Relaxed surfaces of K2BaRa2O4 (Cm)

Miller indices refer to the conventional cell with roughly a = 13.3 Å, b = 4.0 Å, c = 10.1 Å, beta = 126.1°. A slab's termination, or an adsorbate's site, needn't be the most stable one. Unless it was free, the lattice is the bulk crystal's, which may come from another functional.

A (001) slab (2 Ba, 4 K, 8 O and 4 Ra atoms), relaxed in r2SCAN with the first 6 atoms held:
18
Lattice="4.0071 0 0 -2.0035 6.7079 0 0 0 30.2925" pbc="T T F"
Ba 0 0.84 12.663
O 2.004 2.406 13.485
K 0 4.187 14.131
K 2.004 2.477 16.162
O 0 4.218 16.808
Ra 2.004 5.904 17.583
K 0 3.562 7.987
O 2.004 5.056 8.707
Ra 2.004 0.124 9.366
O 0 1.927 10.314
Ra 2.004 3.83 11.1
O 0 5.787 11.782
O 2.004 0.967 18.556
Ra 0 2.897 19.242
O 2.004 4.827 20.028
Ba 0 6.62 20.881
O 0 1.572 21.589
K 2.004 3.095 22.321

A (010) slab (6 Ba, 12 K, 24 O and 12 Ra atoms), relaxed in r2SCAN with the first 18 atoms held:
54
Lattice="10.0443 0 0 2.2998 10.9547 0 0 0 25.9377" pbc="T T F"
Ra 5.039 0.002 11.967
Ra 1.522 2.06 11.967
O 6.2 2.551 11.967
K 8.427 4.038 11.967
O 2.861 4.305 11.967
O 9.544 6.628 11.967
K 3.884 6.947 11.967
O 6.087 8.467 11.967
Ba 10.798 8.832 11.967
O 3.372 1.151 13.971
K 7.756 1.469 13.971
O 9.96 2.989 13.971
Ba 4.626 3.355 13.971
Ra 1.166 5.479 13.971
Ra 7.694 7.538 13.971
O 2.328 8.028 13.971
K 4.554 9.516 13.971
O 9.033 9.782 13.971
K 8.31 4.035 7.818
K 4.02 6.918 7.789
Ra 5.039 0.004 7.981
Ra 1.809 2.335 7.959
Ba 10.577 8.67 8.108
O 6.395 2.283 8.323
O 2.982 4.418 8.321
O 9.475 6.619 8.273
O 5.927 8.722 8.259
O 3.365 1.206 9.707
O 10.147 2.882 9.73
Ra 7.481 7.464 9.847
O 2.188 8.128 9.825
O 8.977 9.745 9.769
Ba 4.818 3.413 9.891
Ra 1.171 5.485 9.945
K 7.96 1.325 9.987
K 4.381 9.667 9.962
Ra 5.043 0.008 15.993
K 8.254 4.189 15.976
K 4.088 6.803 15.951
Ba 10.99 8.891 16.047
Ra 1.309 1.986 16.091
O 6.06 2.651 16.113
O 2.805 4.267 16.169
O 9.537 6.683 16.231
O 6.275 8.359 16.207
O 2.523 7.76 17.614
O 9.154 9.895 17.617
O 3.303 1.142 17.665
O 9.8 3.245 17.678
Ba 4.405 3.193 17.83
Ra 1.167 5.481 17.957
Ra 7.981 7.812 17.979
K 7.893 1.441 18.149
K 4.438 9.513 18.119

A (101) slab (4 Ba, 8 K, 16 O and 8 Ra atoms), relaxed in r2SCAN with the first 18 atoms held:
36
Lattice="4.0071 0 0 0 20.8912 0 0 0 24.1091" pbc="T T F"
O 2.004 6.994 10.593
O 2.004 14.838 10.635
K 0 5.102 10.699
Ba 0 8.756 10.734
Ra 0 12.816 10.739
Ra 0 16.89 10.831
K 0 20.6 10.793
O 2.004 10.757 10.851
O 2.004 18.745 10.882
O 0 0.825 13.227
O 0 8.668 13.269
K 2.004 19.824 13.332
Ba 2.004 2.587 13.368
Ra 2.004 6.647 13.373
K 2.004 14.431 13.426
O 0 4.588 13.484
Ra 2.004 10.72 13.464
O 0 12.575 13.516
Ra 2.004 2.062 7.854
K 2.004 11.531 7.965
O 0 13.193 8.063
Ba 2.004 15.005 8.064
O 0 0.19 8.204
K 2.004 5.619 8.223
Ra 2.004 19.013 8.178
O 0 3.854 8.339
O 0 17.049 8.312
O 2.004 2.381 15.832
O 2.004 15.728 15.767
Ra 0 0.459 15.939
K 0 13.965 15.908
O 2.004 19.257 15.882
Ra 0 4.475 16.145
O 2.004 6.375 16.056
K 0 8.015 16.139
Ba 0 17.461 16.132

A (201) slab (3 Ba, 6 K, 12 O and 6 Ra atoms), relaxed in r2SCAN with the first 9 atoms held:
27
Lattice="4.0071 0 0 2.0035 14.9556 0 0 0 25.9136" pbc="T T F"
K 4.007 10.459 11.639
O 2.004 8.648 12.053
Ra 4.007 6.813 12.329
O 2.004 4.758 12.498
Ra 4.007 2.787 12.957
O 2.004 0.78 13.429
Ba 2.004 13.745 13.667
O 4.007 11.986 13.838
K 2.004 10.142 14.275
K 4.007 0.849 8.117
Ra 2.004 12.231 8.354
O 4.007 14.052 8.559
O 4.007 10.42 9.005
Ra 2.004 8.404 9.342
O 4.007 6.474 9.832
Ba 2.004 4.403 9.956
O 4.007 2.601 10.139
K 2.004 0.719 10.682
K 2.004 4.887 15.238
O 4.007 3.075 15.788
Ra 2.004 1.195 16.052
O 2.004 14.021 16.121
Ra 4.007 12.132 16.58
O 2.004 10.09 16.882
O 2.004 6.59 17.314
Ba 4.007 8.329 17.417
K 4.007 4.842 17.804

A (001) slab (3 Ba, 6 K, 12 O and 6 Ra atoms), relaxed in r2SCAN with the first 9 atoms held:
27
Lattice="4.0071 0 0 -2.0035 6.7079 0 0 0 38.4942" pbc="T T F"
K 2.004 2.477 16.162
O 0 4.218 16.808
Ra 2.004 5.904 17.583
O 2.004 1.007 18.569
Ra 0 2.907 19.267
O 2.004 4.844 19.972
Ba 0 6.639 20.865
O 0 1.496 21.687
K 2.004 3.277 22.332
K 0 3.579 7.974
O 2.004 5.083 8.689
Ra 2.004 0.146 9.324
O 0 1.964 10.267
Ra 2.004 3.868 11.083
O 0 5.808 11.741
Ba 0 0.877 12.608
O 2.004 2.411 13.487
K 0 4.202 14.143
K 0 1.559 24.361
O 2.004 3.312 24.996
Ra 0 4.967 25.852
O 0 0.053 26.805
Ra 2.004 1.961 27.462
O 0 3.894 28.287
Ba 2.004 5.701 29.132
O 2.004 0.652 29.814
K 0 2.187 30.541
